Relaxed structures: P63mc PbI2(0001) [4H polytype] on Pmna PdP2O6(210)

7 cells of PbI2(0001) on 2 of PdP2O6(210), with [1-100] along [001]; the film is strained by +4.8% and −3.8% in the plane and −0.7% along its normal. The learned potential PET-MAD placed the film on the substrate, for up to three pairs of terminations. DFT then relaxed up to 6 Å on each side of the interface, with the rest of the substrate held and the rest of the film rigid, and the same atoms of each slab alone.

The interface (56 I, 120 O, 40 P, 28 Pb and 20 Pd atoms), relaxed in r2SCAN+rVV10:
264
Lattice="-8.2961 0 0 -4.148 -15.3867 0 0 0 60.48" pbc="T T F"
O -8.799 -15.212 7.875
O -4.651 -15.212 7.875
O -9.866 -7.522 7.878
O -5.717 -7.522 7.878
P -12.274 -14.915 9.129
P -8.126 -14.915 9.129
O -11.234 -13.688 9.05
O -7.086 -13.688 9.05
P -6.387 -7.223 9.134
P -2.239 -7.223 9.134
O -7.423 -5.99 9.055
O -3.275 -5.99 9.055
O -9.571 -11.931 9.648
O -5.423 -11.931 9.648
Pd -10.464 -10.114 9.726
Pd -6.316 -10.114 9.726
O -9.089 -4.24 9.664
O -4.941 -4.24 9.664
Pd -8.19 -2.426 9.733
Pd -4.042 -2.426 9.733
O -7.348 -0.639 9.849
O -3.2 -0.639 9.849
O -7.164 -8.331 9.858
O -3.015 -8.331 9.858
P -10.219 -13.194 10.164
P -6.071 -13.194 10.164
P -8.438 -5.505 10.172
P -4.29 -5.505 10.172
O -9.134 -14.327 10.272
O -4.986 -14.327 10.272
O -9.522 -6.639 10.274
O -5.374 -6.639 10.274
O -10.983 -13.12 11.463
O -6.835 -13.12 11.463
O -9.578 -9.727 11.506
O -5.43 -9.727 11.506
O -7.673 -5.437 11.471
O -3.525 -5.437 11.471
O -4.939 -2.026 11.504
O -0.791 -2.026 11.504
P -10.373 -9.711 12.782
P -6.225 -9.711 12.782
O -7.256 -8.502 12.775
O -3.108 -8.502 12.775
P -8.295 -2.017 12.781
P -4.146 -2.017 12.781
O -7.263 -0.81 12.776
O -3.115 -0.81 12.776
O -11.14 -10.922 13.21
O -6.992 -10.922 13.21
O -7.526 -3.228 13.203
O -3.378 -3.228 13.203
Pd -10.324 -12.74 13.305
Pd -6.176 -12.74 13.305
Pd -8.338 -5.049 13.307
Pd -4.189 -5.049 13.307
O -9.603 -14.596 13.487
O -5.455 -14.596 13.487
O -9.063 -6.903 13.487
O -4.915 -6.903 13.487
O -9.333 -9.317 13.924
O -5.185 -9.317 13.924
P -8.296 -8.111 13.918
P -4.148 -8.111 13.918
O -5.185 -1.624 13.924
O -1.037 -1.624 13.924
P -6.222 -0.417 13.918
P -2.074 -0.417 13.918
O -9.603 -12.28 15.133
O -5.455 -12.28 15.133
O -9.064 -4.587 15.133
O -4.915 -4.587 15.133
O -7.529 -8.12 15.2
O -3.381 -8.12 15.2
O -6.989 -0.427 15.2
O -2.842 -0.427 15.2
P -10.37 -12.289 16.415
P -6.222 -12.289 16.415
O -7.259 -11.083 16.41
O -3.111 -11.083 16.41
P -8.296 -4.596 16.415
P -4.148 -4.596 16.415
O -7.259 -3.39 16.41
O -3.111 -3.39 16.41
O -11.137 -13.497 16.846
O -6.989 -13.497 16.846
O -7.529 -5.804 16.846
O -3.381 -5.804 16.846
Pd -10.37 -15.337 16.983
Pd -6.222 -15.337 16.983
Pd -8.296 -7.644 16.983
Pd -4.148 -7.644 16.983
O -9.064 -9.484 17.12
O -4.915 -9.484 17.12
O -5.455 -1.79 17.12
O -1.307 -1.79 17.12
O -9.333 -11.898 17.556
O -5.185 -11.898 17.556
P -8.296 -10.692 17.55
P -4.148 -10.692 17.55
O -9.333 -4.204 17.556
O -5.185 -4.204 17.556
P -6.222 -2.998 17.55
P -2.074 -2.998 17.55
O -9.603 -14.861 18.765
O -5.455 -14.861 18.765
O -7.529 -10.701 18.833
O -3.381 -10.701 18.833
O -9.063 -7.168 18.765
O -4.915 -7.168 18.765
O -6.989 -3.008 18.833
O -2.841 -3.008 18.833
P -10.37 -14.87 20.048
P -6.222 -14.87 20.048
O -11.407 -13.664 20.042
O -7.259 -13.664 20.042
P -8.296 -7.177 20.048
P -4.148 -7.177 20.048
O -7.259 -5.971 20.042
O -3.111 -5.971 20.042
O -7.527 -8.385 20.488
O -3.383 -8.39 20.483
O -6.985 -0.697 20.487
O -2.841 -0.695 20.487
Pd -8.275 -10.233 20.636
Pd -4.137 -10.237 20.623
Pd -6.218 -2.541 20.618
Pd -2.074 -2.534 20.627
O -5.445 -4.374 20.736
O -1.298 -4.368 20.737
O -9.061 -12.063 20.751
O -4.915 -12.07 20.757
O -9.331 -14.483 21.197
O -5.183 -14.486 21.199
P -8.294 -13.27 21.198
P -4.143 -13.277 21.193
O -9.336 -6.785 21.192
O -5.187 -6.789 21.194
P -6.222 -5.578 21.18
P -2.074 -5.572 21.183
O -4.872 -9.816 22.432
O -5.449 -2.104 22.425
O -1.318 -2.07 22.441
O -11.663 -13.28 22.474
O -7.547 -13.26 22.494
O -8.993 -9.796 22.461
O -7 -5.563 22.458
O -2.846 -5.547 22.464
P -4.079 -9.801 23.702
O -7.193 -8.607 23.748
O -3.034 -8.619 23.652
P -6.205 -2.118 23.713
P -2.045 -2.088 23.747
O -7.243 -0.918 23.721
P -8.27 -9.776 23.77
O -3.092 -0.885 23.772
O -3.372 -11.035 24.188
O -9.501 -6.99 24.182
O -5.319 -7.012 24.158
Pd -6.067 -5.168 24.22
Pd -1.92 -5.142 24.24
O -6.924 -3.341 24.196
O -2.768 -3.31 24.218
O -9.103 -14.709 24.347
O -4.918 -14.713 24.327
Pd -4.211 -12.861 24.282
Pd -8.393 -12.846 24.327
O -7.574 -11.009 24.276
P -10.331 -8.09 24.802
P -6.089 -8.135 24.798
O -5.097 -9.381 24.858
O -9.308 -9.331 24.892
O -5.175 -1.726 24.871
O -1.001 -1.698 24.895
P -8.267 -0.48 24.869
P -4.173 -0.49 24.871
O -6.677 -7.954 26.147
O -2.743 -7.881 26.077
O -7.577 -0.385 26.184
O -3.551 -0.446 26.226
I -4.865 -4.795 26.434
I -5.401 -12.463 26.522
I -9.084 -4.794 26.508
I -9.463 -12.436 26.639
Pb -7.467 -14.586 28.148
Pb -11.804 -14.39 28.252
I -8.877 -8.929 28.26
Pb -6.436 -7.127 28.353
Pb -6.684 -3.126 28.444
I -4.292 -9.529 28.626
Pb -2.505 -6.514 28.564
I -1.278 -1.4 28.926
Pb -7.164 -11.078 29.62
I -5.452 -0.631 29.989
I -8.389 -5.049 30.211
I -4.494 -4.476 30.183
I -5.299 -13.314 30.887
I -9.7 -12.191 30.864
Pb -3.799 -10.14 31.647
I -6.774 -8.984 31.728
I -2.467 -7.485 31.727
I -9.283 -13.919 34.758
I -5.135 -11.721 34.758
I -9.283 -9.523 34.758
I -5.135 -7.325 34.758
I -9.283 -5.127 34.758
I -5.135 -2.929 34.758
I -0.987 -0.731 34.758
Pb -6.6 -13.918 36.622
Pb -10.748 -11.72 36.622
Pb -6.6 -9.522 36.622
Pb -2.452 -7.324 36.622
Pb -6.6 -5.126 36.622
Pb -2.452 -2.928 36.622
Pb -6.6 -0.73 36.622
I -3.894 -13.919 38.49
I -8.043 -11.721 38.49
I -3.894 -9.523 38.49
I -8.043 -7.324 38.49
I -3.894 -5.126 38.49
I -8.043 -2.928 38.49
I -3.894 -0.73 38.49
I -9.464 -13.92 41.774
I -5.316 -11.722 41.774
I -9.464 -9.524 41.774
I -5.316 -7.326 41.774
I -9.464 -5.128 41.774
I -5.316 -2.93 41.774
I -1.168 -0.731 41.774
Pb -3.854 -13.917 43.639
Pb -8.002 -11.719 43.639
Pb -3.854 -9.521 43.639
Pb -8.002 -7.323 43.639
Pb -3.854 -5.125 43.639
Pb -8.002 -2.927 43.639
Pb -3.854 -0.729 43.639
I -6.558 -13.92 45.506
I -10.706 -11.722 45.506
I -6.558 -9.523 45.506
I -2.41 -7.325 45.506
I -6.558 -5.127 45.506
I -2.41 -2.929 45.506
I -6.558 -0.731 45.506
I -9.175 -13.921 48.788
I -5.027 -11.723 48.788
I -9.175 -9.525 48.788
I -5.027 -7.327 48.788
I -9.175 -5.129 48.788
I -5.027 -2.93 48.788
I -0.879 -0.732 48.788
Pb -6.498 -13.921 50.65
Pb -10.646 -11.723 50.65
Pb -6.498 -9.525 50.65
Pb -2.35 -7.327 50.65
Pb -6.498 -5.129 50.65
Pb -2.35 -2.93 50.65
Pb -6.498 -0.732 50.65
I -3.816 -13.922 52.519
I -7.964 -11.724 52.519
I -3.816 -9.526 52.519
I -7.964 -7.328 52.519
I -3.816 -5.13 52.519
I -7.964 -2.932 52.519
I -3.816 -0.733 52.519

The strained slab of P63mc PbI2(0001) [4H polytype] alone (56 I and 28 Pb atoms), relaxed in r2SCAN+rVV10:
84
Lattice="-8.2961 0 0 -4.148 -15.3867 0 0 0 38.4" pbc="T T F"
I -9.617 -13.905 6.806
I -5.468 -11.71 6.805
I -9.616 -9.511 6.802
I -5.47 -7.316 6.804
I -9.619 -5.116 6.807
I -5.471 -2.919 6.806
I -1.323 -0.72 6.806
Pb -4.002 -13.907 8.676
Pb -8.149 -11.707 8.675
Pb -4.001 -9.509 8.674
Pb -8.15 -7.312 8.675
Pb -4.005 -5.115 8.675
Pb -8.151 -2.916 8.675
Pb -4.005 -0.717 8.675
I -6.679 -13.908 10.539
I -10.825 -11.707 10.536
I -6.678 -9.509 10.537
I -2.531 -7.309 10.534
I -6.68 -5.113 10.536
I -2.53 -2.915 10.537
I -6.68 -0.719 10.538
I -9.287 -13.906 13.837
I -5.139 -11.708 13.837
I -9.287 -9.51 13.837
I -5.139 -7.312 13.837
I -9.287 -5.114 13.837
I -5.139 -2.916 13.837
I -0.991 -0.718 13.837
Pb -6.604 -13.905 15.701
Pb -10.752 -11.707 15.701
Pb -6.604 -9.509 15.701
Pb -2.456 -7.311 15.701
Pb -6.604 -5.113 15.701
Pb -2.456 -2.915 15.701
Pb -6.604 -0.717 15.701
I -3.899 -13.906 17.569
I -8.047 -11.708 17.569
I -3.899 -9.51 17.569
I -8.047 -7.312 17.569
I -3.899 -5.113 17.569
I -8.047 -2.915 17.569
I -3.899 -0.717 17.569
I -9.468 -13.907 20.853
I -5.32 -11.709 20.853
I -9.468 -9.511 20.853
I -5.32 -7.313 20.853
I -9.468 -5.115 20.853
I -5.32 -2.917 20.853
I -1.172 -0.719 20.853
Pb -3.858 -13.905 22.718
Pb -8.006 -11.706 22.718
Pb -3.858 -9.508 22.718
Pb -8.006 -7.31 22.718
Pb -3.858 -5.112 22.718
Pb -8.006 -2.914 22.718
Pb -3.858 -0.716 22.718
I -6.562 -13.907 24.585
I -10.71 -11.709 24.585
I -6.562 -9.511 24.585
I -2.414 -7.313 24.585
I -6.562 -5.114 24.585
I -2.414 -2.916 24.585
I -6.562 -0.718 24.585
I -9.179 -13.908 27.867
I -5.031 -11.71 27.867
I -9.179 -9.512 27.867
I -5.031 -7.314 27.867
I -9.179 -5.116 27.867
I -5.031 -2.918 27.867
I -0.883 -0.72 27.867
Pb -6.503 -13.908 29.729
Pb -10.651 -11.71 29.729
Pb -6.503 -9.512 29.729
Pb -2.354 -7.314 29.729
Pb -6.503 -5.116 29.729
Pb -2.354 -2.918 29.729
Pb -6.503 -0.72 29.729
I -3.82 -13.909 31.598
I -7.968 -11.711 31.598
I -3.82 -9.513 31.598
I -7.968 -7.315 31.598
I -3.82 -5.117 31.598
I -7.968 -2.919 31.598
I -3.82 -0.721 31.598
